Relaxed structures: Rh(111) on MoN(0001) (δ-MoN structure)

The metal film is strained to fit the substrate, and the learned potential PET-MAD placed it. DFT then relaxed the substrate's upper half and the film's two nearest planes, with the rest of the film rigid.

The substrate's slab alone (48 Mo and 48 N atoms), relaxed in r2SCAN+rVV10:
96
Lattice="-8.5851 4.9566 0 0 -9.9133 0 0 0 29.795" pbc="T T F"
N -1.439 -9.08 5.5
N -2.871 -6.617 5.509
N -7.153 -4.122 5.507
N -4.301 -4.123 5.5
N -1.429 -4.122 5.507
N -5.732 -1.66 5.509
N -0.009 -1.66 5.509
N -7.163 0.833 5.5
N -4.291 0.835 5.507
Mo -1.475 -7.459 6.607
Mo -5.726 -4.912 6.609
Mo -0.003 -4.912 6.609
Mo -7.111 -2.505 6.612
Mo -4.337 -2.502 6.607
Mo -1.388 -2.505 6.612
Mo -2.865 0.045 6.609
Mo -7.198 2.454 6.607
Mo -4.25 2.451 6.612
Mo -2.863 -4.957 6.669
Mo -5.725 0 6.669
Mo -0.001 0 6.669
N -8.582 -1.658 7.914
N -2.858 -1.658 7.914
N -5.72 3.298 7.914
N -1.452 -9.073 8.061
N -2.861 -6.61 8.106
N -7.145 -4.136 8.093
N -4.314 -4.116 8.061
N -1.422 -4.136 8.093
N -5.722 -1.653 8.106
N -7.176 0.84 8.061
N -4.283 0.821 8.093
N -8.584 3.303 8.106
Mo -7.264 -2.44 9.449
Mo -1.541 -2.44 9.449
Mo -4.403 2.517 9.449
Mo -0.07 -9.855 9.484
Mo -1.311 -7.408 9.453
Mo -5.675 -5.083 9.457
Mo -2.931 -4.899 9.484
Mo -4.173 -2.451 9.453
Mo -8.537 -0.127 9.457
Mo -2.813 -0.127 9.457
Mo -5.793 0.058 9.484
Mo -7.034 2.506 9.453
N -5.723 -3.304 10.747
N 0 -3.304 10.747
N -2.862 1.652 10.747
N 0 -8.262 10.925
N -4.292 -5.782 10.925
N -1.432 -5.782 10.925
N -2.862 -3.305 10.925
N -7.154 -0.826 10.925
N -4.293 -0.826 10.925
N -1.43 -0.826 10.925
N -5.723 1.651 10.925
N -7.155 4.131 10.925
Mo -1.497 -7.503 12.273
Mo -8.558 -4.97 12.286
Mo -2.834 -4.97 12.286
Mo -5.742 -4.822 12.288
Mo -0.018 -4.822 12.288
Mo -7.106 -2.539 12.268
Mo -4.358 -2.546 12.273
Mo -1.383 -2.539 12.268
Mo -5.696 -0.013 12.286
Mo -2.88 0.134 12.288
Mo -7.22 2.41 12.273
Mo -4.244 2.418 12.268
N -1.416 -9.075 13.704
N -5.732 -6.589 13.673
N -0.009 -6.589 13.673
N -4.278 -4.118 13.704
N -2.87 -1.632 13.673
N -7.14 0.839 13.704
N -7.16 -4.117 13.761
N -1.436 -4.117 13.761
N -4.298 0.839 13.761
Mo -4.27 -7.38 14.991
Mo -7.132 -2.423 14.991
Mo -1.408 -2.423 14.991
Mo -0.019 -9.861 15.108
Mo -1.427 -7.441 15.075
Mo -5.686 -4.937 15.077
Mo -2.881 -4.904 15.108
Mo -4.289 -2.484 15.075
Mo -8.548 0.019 15.077
Mo -2.824 0.019 15.077
Mo -5.743 0.053 15.108
Mo -7.151 2.472 15.075
N -2.868 -6.594 16.066
N -5.73 -1.638 16.066
N -0.007 -1.638 16.066
N -1.425 -9.054 16.213
N -4.287 -4.097 16.213
N -7.148 0.859 16.213

The strained film alone (52 Rh atoms), relaxed in r2SCAN+rVV10:
52
Lattice="-8.5851 4.9566 0 0 -9.9133 0 0 0 29.795" pbc="T T F"
Rh -0.485 -6.956 18.531
Rh -3.127 -6.194 18.531
Rh -5.768 -5.431 18.531
Rh -8.41 -4.669 18.531
Rh -1.145 -4.287 18.531
Rh -3.787 -3.525 18.531
Rh -6.429 -2.762 18.531
Rh -1.806 -1.619 18.531
Rh -4.447 -0.856 18.531
Rh -7.089 -0.093 18.531
Rh -2.466 1.05 18.531
Rh -5.108 1.813 18.531
Rh -7.749 2.576 18.531
Rh -0.925 -8.482 20.651
Rh -3.566 -7.719 20.651
Rh -1.585 -5.813 20.651
Rh -4.227 -5.05 20.651
Rh -6.868 -4.288 20.651
Rh -2.246 -3.144 20.651
Rh -4.887 -2.381 20.651
Rh -7.529 -1.619 20.651
Rh -0.265 -1.237 20.651
Rh -2.906 -0.475 20.651
Rh -5.548 0.288 20.651
Rh -8.189 1.05 20.651
Rh -6.208 2.957 20.651
Rh -2.026 -7.338 22.758
Rh -4.667 -6.575 22.758
Rh -0.044 -5.431 22.758
Rh -2.686 -4.669 22.758
Rh -5.327 -3.906 22.758
Rh -7.969 -3.144 22.758
Rh -0.705 -2.762 22.758
Rh -3.346 -2 22.758
Rh -5.988 -1.237 22.758
Rh -1.365 -0.093 22.758
Rh -4.007 0.669 22.758
Rh -6.648 1.432 22.758
Rh -7.309 4.101 22.758
Rh -0.485 -6.956 24.945
Rh -3.126 -6.194 24.945
Rh -5.768 -5.431 24.945
Rh -8.409 -4.669 24.945
Rh -1.145 -4.287 24.945
Rh -3.787 -3.525 24.945
Rh -6.428 -2.762 24.945
Rh -1.805 -1.618 24.945
Rh -4.447 -0.856 24.945
Rh -7.089 -0.093 24.945
Rh -2.466 1.05 24.945
Rh -5.107 1.813 24.945
Rh -7.749 2.576 24.945
